Relaxed structures: Fm-3m TaC(100) on Pm-3m ScPt3(100)

8 cells of TaC(100) on 5 of ScPt3(100), with [010] along [012]; the film is strained by −0.3% and −0.3% in the plane and +0.3% along its normal. The learned potential PET-MAD placed the film on the substrate, for up to three pairs of terminations. DFT then relaxed up to 6 Å on each side of the interface, with the rest of the substrate held and the rest of the film rigid, and the same atoms of each slab alone.

The interface (48 C, 45 Pt, 15 Sc and 48 Ta atoms), relaxed in r2SCAN+rVV10:
156
Lattice="3.9734 7.9469 0 -7.9469 3.9734 0 0 0 38.4" pbc="T T F"
Sc -7.946 3.972 7.496
Sc -3.973 3.972 7.496
Sc 0 3.972 7.496
Sc -3.973 7.946 7.496
Sc 0 7.946 7.496
Pt -1.989 1.986 7.572
Pt -5.963 5.959 7.572
Pt -1.989 5.959 7.572
Pt 1.984 5.959 7.572
Pt -1.989 9.933 7.572
Pt -3.973 1.986 9.517
Pt 0.001 1.986 9.517
Pt -5.961 3.974 9.517
Pt -1.987 3.974 9.517
Pt 1.986 3.974 9.517
Pt -3.973 5.96 9.517
Pt 0.001 5.96 9.517
Pt -1.987 7.948 9.517
Pt 1.986 7.948 9.517
Pt -3.973 9.933 9.517
Pt -1.987 1.988 11.514
Sc -3.975 3.972 11.512
Sc -0.002 3.972 11.512
Pt -5.96 5.961 11.514
Pt -1.987 5.961 11.514
Pt 1.987 5.961 11.514
Sc -3.975 7.946 11.512
Sc -0.002 7.946 11.512
Sc 3.971 7.946 11.512
Pt -1.987 9.935 11.514
Pt -3.973 1.995 13.471
Pt -0.002 1.978 13.471
Pt -5.961 3.974 13.523
Pt -1.979 3.973 13.471
Pt 1.989 3.997 13.481
Pt -3.997 5.963 13.481
Pt -0.001 5.96 13.523
Pt -1.991 7.924 13.481
Pt 1.977 7.948 13.471
Pt -3.951 9.93 13.481
Sc -0.006 3.93 15.434
Sc -3.931 3.968 15.435
Sc 0.004 7.99 15.434
Sc 3.929 7.952 15.435
Pt -1.988 1.987 15.487
Pt -2.088 5.93 15.478
Pt 2.087 5.99 15.478
Pt -5.991 6.061 15.478
Sc -3.974 7.947 15.5
Pt -1.958 9.832 15.478
Pt -5.961 3.973 17.197
Pt -0.001 5.96 17.198
Pt -0.021 1.842 17.549
Pt -3.953 2.131 17.549
Pt -1.843 3.952 17.549
Pt 1.841 7.968 17.549
Pt 1.983 4.116 17.56
Pt -4.117 5.957 17.56
Pt -1.985 7.804 17.56
Pt -3.831 9.936 17.56
C 0.011 0.996 19.671
Ta -1.988 1.987 19.652
C -3.987 2.977 19.671
C -0.997 3.985 19.671
C 1.967 4.954 19.681
C -4.956 5.941 19.681
C -1.969 6.966 19.681
Ta -3.974 7.947 19.665
C 0.995 7.934 19.671
C -2.994 9.952 19.681
Ta 1.011 2.963 19.806
Ta -5.961 3.973 19.836
Ta -2.965 4.985 19.805
Ta -0.001 5.96 19.836
Ta 2.962 6.935 19.805
Ta -1.013 8.957 19.806
C -1.987 1.986 21.876
C 0.991 2.975 21.938
C -5.961 3.973 21.949
C -2.977 4.966 21.938
C -0.001 5.96 21.949
C 2.975 6.954 21.938
C -3.974 7.947 21.877
C -0.994 8.944 21.938
Ta -0.077 1.016 21.965
Ta -3.898 2.956 21.964
Ta -1.021 3.899 21.965
Ta 2.052 4.941 21.97
Ta -4.941 6.025 21.97
Ta -2.054 6.978 21.97
Ta 1.018 8.021 21.964
Ta -3.009 9.869 21.97
Ta -1.989 1.986 24.149
Ta 0.995 2.979 24.132
Ta -5.959 3.974 24.105
Ta -2.981 4.966 24.133
Ta 0.001 5.96 24.105
Ta 2.977 6.953 24.133
Ta -0.992 8.942 24.132
C 0.009 0.99 24.181
C -3.983 2.983 24.182
C -0.991 3.982 24.181
C 1.977 4.968 24.183
C -4.969 5.951 24.183
C -1.978 6.951 24.183
Ta -3.976 7.946 24.156
C 0.99 7.937 24.182
C -2.979 9.942 24.183
Ta 0 0.993 26.418
C -1.987 1.986 26.418
Ta -3.974 2.98 26.418
C 0.993 2.98 26.418
C -5.96 3.973 26.418
Ta -0.994 3.973 26.418
C -2.98 4.966 26.418
Ta 1.987 4.966 26.418
Ta -4.967 5.96 26.418
C 0 5.96 26.418
Ta -1.987 6.953 26.418
C 2.98 6.953 26.418
C -3.974 7.946 26.418
Ta 0.993 7.946 26.418
C -0.994 8.94 26.418
Ta -2.98 9.933 26.418
Ta -1.987 1.987 28.591
Ta 0.993 2.98 28.591
Ta -5.961 3.973 28.591
Ta -2.981 4.967 28.591
Ta -0.001 5.96 28.591
Ta 2.979 6.953 28.591
Ta -3.974 7.947 28.591
Ta -0.994 8.94 28.591
C -0.001 0.994 28.67
C -3.974 2.981 28.67
C -0.994 3.974 28.67
C 1.986 4.967 28.67
C -4.968 5.96 28.67
C -1.988 6.954 28.67
C 0.992 7.947 28.67
C -2.981 9.934 28.67
Ta 0.003 0.997 30.729
Ta -3.97 2.984 30.729
Ta -0.99 3.978 30.729
Ta 1.99 4.971 30.729
Ta -4.964 5.964 30.729
Ta -1.984 6.957 30.729
Ta 0.997 7.951 30.729
Ta -2.977 9.938 30.729
C -1.984 1.988 30.954
C 0.997 2.982 30.954
C -5.957 3.975 30.954
C -2.977 4.969 30.954
C 0.003 5.962 30.954
C 2.983 6.955 30.954
C -3.97 7.949 30.954
C -0.99 8.942 30.954

The strained slab of Fm-3m TaC(100) alone (48 C and 48 Ta atoms), relaxed in r2SCAN+rVV10:
96
Lattice="3.9734 7.9469 0 -7.9469 3.9734 0 0 0 25.6" pbc="T T F"
C 0.01 0.994 7.17
C -3.975 2.986 7.17
C -0.987 3.982 7.17
C 1.985 4.972 7.17
C -4.966 5.958 7.17
C -1.977 6.954 7.17
C 0.994 7.944 7.17
C -2.973 9.942 7.17
Ta -1.983 1.99 7.328
Ta -3.97 7.95 7.328
Ta 0.997 2.983 7.352
Ta -5.956 3.977 7.371
Ta -2.976 4.97 7.353
Ta 0.004 5.963 7.371
Ta 2.984 6.957 7.353
Ta -0.989 8.943 7.352
C -1.983 1.989 9.409
C 0.997 2.983 9.42
C -5.956 3.977 9.424
C -2.976 4.97 9.422
C 0.004 5.963 9.424
C 2.984 6.957 9.422
C -3.969 7.949 9.41
C -0.989 8.944 9.42
Ta -0.068 1.029 9.477
Ta -3.897 2.951 9.477
Ta -1.028 3.908 9.476
Ta 2.063 4.938 9.477
Ta -4.925 6.032 9.477
Ta -2.054 6.989 9.477
Ta 1.035 8.019 9.477
Ta -3.014 9.868 9.476
Ta -1.982 1.991 11.627
Ta 0.997 2.983 11.627
Ta -5.955 3.975 11.623
Ta -2.974 4.967 11.623
Ta 0.005 5.962 11.623
Ta 2.986 6.953 11.623
Ta -3.969 7.951 11.627
Ta -0.989 8.943 11.627
C 0.016 0.989 11.687
C -3.981 2.988 11.687
C -0.982 3.988 11.687
C 1.979 4.975 11.687
C -4.968 5.951 11.687
C -1.971 6.95 11.687
C 0.992 7.937 11.687
C -2.969 9.948 11.687
Ta 0.004 0.996 13.911
C -1.983 1.989 13.911
Ta -3.969 2.982 13.911
C 0.997 2.982 13.911
C -5.956 3.976 13.911
Ta -0.989 3.976 13.911
C -2.976 4.969 13.911
Ta 1.991 4.969 13.911
Ta -4.963 5.963 13.911
C 0.004 5.963 13.911
Ta -1.983 6.956 13.911
C 2.984 6.956 13.911
C -3.969 7.949 13.911
Ta 0.997 7.949 13.911
C -0.989 8.943 13.911
Ta -2.976 9.936 13.911
Ta -1.983 1.99 16.084
Ta 0.997 2.983 16.084
Ta -5.957 3.976 16.084
Ta -2.977 4.97 16.084
Ta 0.004 5.963 16.084
Ta 2.983 6.956 16.084
Ta -3.97 7.95 16.084
Ta -0.99 8.943 16.084
C 0.003 0.997 16.163
C -3.97 2.983 16.163
C -0.99 3.977 16.163
C 1.99 4.97 16.163
C -4.964 5.963 16.163
C -1.984 6.957 16.163
C 0.997 7.95 16.163
C -2.977 9.937 16.163
Ta 0.007 1 18.223
Ta -3.966 2.987 18.223
Ta -0.986 3.98 18.223
Ta 1.994 4.974 18.223
Ta -4.959 5.967 18.223
Ta -1.979 6.96 18.223
Ta 1.001 7.954 18.223
Ta -2.973 9.941 18.223
C -1.979 1.991 18.447
C 1.001 2.985 18.447
C -5.953 3.978 18.447
C -2.973 4.971 18.447
C 0.007 5.965 18.447
C 2.987 6.958 18.447
C -3.966 7.951 18.447
C -0.986 8.945 18.447

The interface (48 C, 45 Pt, 15 Sc and 48 Ta atoms), relaxed in r2SCAN+rVV10:
156
Lattice="3.9734 7.9469 0 -7.9469 3.9734 0 0 0 38.4" pbc="T T F"
Pt 0 1.985 7.505
Pt -5.961 3.972 7.505
Pt -1.988 3.972 7.505
Pt 1.986 3.972 7.505
Pt -3.973 5.959 7.505
Pt 0 5.959 7.505
Pt -1.988 7.945 7.505
Pt 1.986 7.945 7.505
Pt -3.973 9.932 7.505
Pt 0 9.932 7.505
Pt -1.987 1.986 9.421
Sc -7.945 3.973 9.359
Sc -3.971 3.973 9.359
Sc 0.002 3.973 9.359
Pt -5.96 5.96 9.421
Pt -1.987 5.96 9.421
Pt 1.986 5.96 9.421
Sc -3.971 7.947 9.359
Sc 0.002 7.947 9.359
Pt -1.987 9.933 9.421
Pt -3.974 1.986 11.385
Pt 0 1.986 11.385
Pt -5.961 3.972 11.384
Pt -1.987 3.973 11.384
Pt 1.986 3.972 11.384
Pt -3.974 5.959 11.385
Pt 0 5.959 11.385
Pt -1.987 7.946 11.384
Pt 1.986 7.946 11.384
Pt -3.974 9.933 11.385
Sc -7.935 3.973 13.335
Sc -3.982 3.974 13.341
Sc -0.002 3.981 13.336
Sc -0.003 7.934 13.34
Pt -1.987 1.981 13.376
Pt 1.983 5.933 13.355
Pt -5.932 5.957 13.357
Pt -1.986 5.983 13.355
Sc -3.972 7.946 13.38
Pt -2.009 9.934 13.353
Pt 0.061 1.991 15.305
Pt -1.998 4.026 15.309
Pt 1.995 7.881 15.306
Pt -0.057 9.92 15.31
Pt -5.951 3.973 15.377
Pt 1.946 3.953 15.378
Pt -3.946 5.933 15.392
Pt -0.013 5.952 15.379
Pt -1.956 7.964 15.389
Pt -3.984 9.978 15.372
Sc -3.997 7.996 17.041
Pt -1.982 1.975 17.077
Sc -0.003 0.181 17.298
Sc -3.951 3.799 17.28
Sc -0.18 3.948 17.296
Sc 0.179 7.953 17.282
Pt -5.842 5.935 17.48
Pt 1.949 5.878 17.462
Pt -1.991 6.073 17.511
Pt -2.058 9.941 17.488
C 2.04 4.868 19.546
Ta -1.955 1.909 19.62
C -4.919 5.884 19.569
C -1.959 6.89 19.584
C -2.966 9.829 19.553
C 0.01 0.854 19.7
C -3.917 2.962 19.713
C -0.898 3.881 19.706
C 0.966 7.901 19.711
Ta 1.024 2.868 19.849
Ta -5.924 3.908 19.779
Ta 0.038 5.896 19.78
Ta 2.985 6.861 19.842
Ta -2.895 4.871 19.862
Ta -0.958 8.912 19.862
Ta -3.942 7.841 19.954
C -1.952 1.903 21.929
C -5.923 3.902 21.939
C 0.044 5.895 21.938
Ta 0.033 0.897 21.969
Ta -3.943 2.912 21.981
C 1.047 2.887 21.964
Ta -0.944 3.904 21.972
C -2.942 4.902 21.971
Ta 1.978 4.897 21.997
Ta -4.936 5.831 22.011
Ta -1.903 6.868 21.993
C 2.995 6.868 21.96
C -3.941 7.86 21.993
Ta 1.027 7.868 21.983
C -0.961 8.87 21.97
Ta -2.946 9.9 21.986
Ta -3.913 7.918 24.149
C 0.027 0.928 24.215
Ta -1.924 1.962 24.177
C -3.925 2.907 24.213
Ta 0.98 2.923 24.165
Ta -5.95 3.857 24.165
C -0.957 3.889 24.217
Ta -2.887 4.87 24.168
C 2.026 4.894 24.196
Ta 0.013 5.842 24.165
C -4.928 5.888 24.194
C -1.95 6.886 24.195
Ta 3.061 6.872 24.166
C 1.034 7.884 24.213
Ta -0.994 8.898 24.166
C -2.945 9.858 24.198
Ta 0.037 0.922 26.429
C -1.95 1.915 26.429
Ta -3.936 2.908 26.429
C 1.03 2.908 26.429
C -5.923 3.902 26.429
Ta -0.956 3.902 26.429
C -2.943 4.895 26.429
Ta 2.024 4.895 26.429
Ta -4.93 5.888 26.429
C 0.037 5.888 26.429
Ta -1.95 6.882 26.429
C 3.017 6.882 26.429
C -3.936 7.875 26.429
Ta 1.03 7.875 26.429
C -0.956 8.869 26.429
Ta -2.943 9.862 26.429
Ta -1.95 1.915 28.602
Ta 1.03 2.909 28.602
Ta -5.924 3.902 28.602
Ta -2.943 4.895 28.602
Ta 0.037 5.889 28.602
Ta 3.017 6.882 28.602
Ta -3.937 7.875 28.602
Ta -0.957 8.869 28.602
C 0.036 0.923 28.68
C -3.937 2.909 28.68
C -0.957 3.903 28.68
C 2.023 4.896 28.68
C -4.931 5.889 28.68
C -1.951 6.883 28.68
C 1.03 7.876 28.68
C -2.944 9.863 28.68
Ta 0.041 0.926 30.74
Ta -3.933 2.913 30.74
Ta -0.953 3.906 30.74
Ta 2.027 4.9 30.74
Ta -4.926 5.893 30.74
Ta -1.946 6.886 30.74
Ta 1.034 7.88 30.74
Ta -2.939 9.866 30.74
C -1.946 1.917 30.965
C 1.034 2.911 30.965
C -5.92 3.904 30.965
C -2.94 4.897 30.965
C 0.04 5.891 30.965
C 3.02 6.884 30.965
C -3.933 7.877 30.965
C -0.953 8.871 30.965
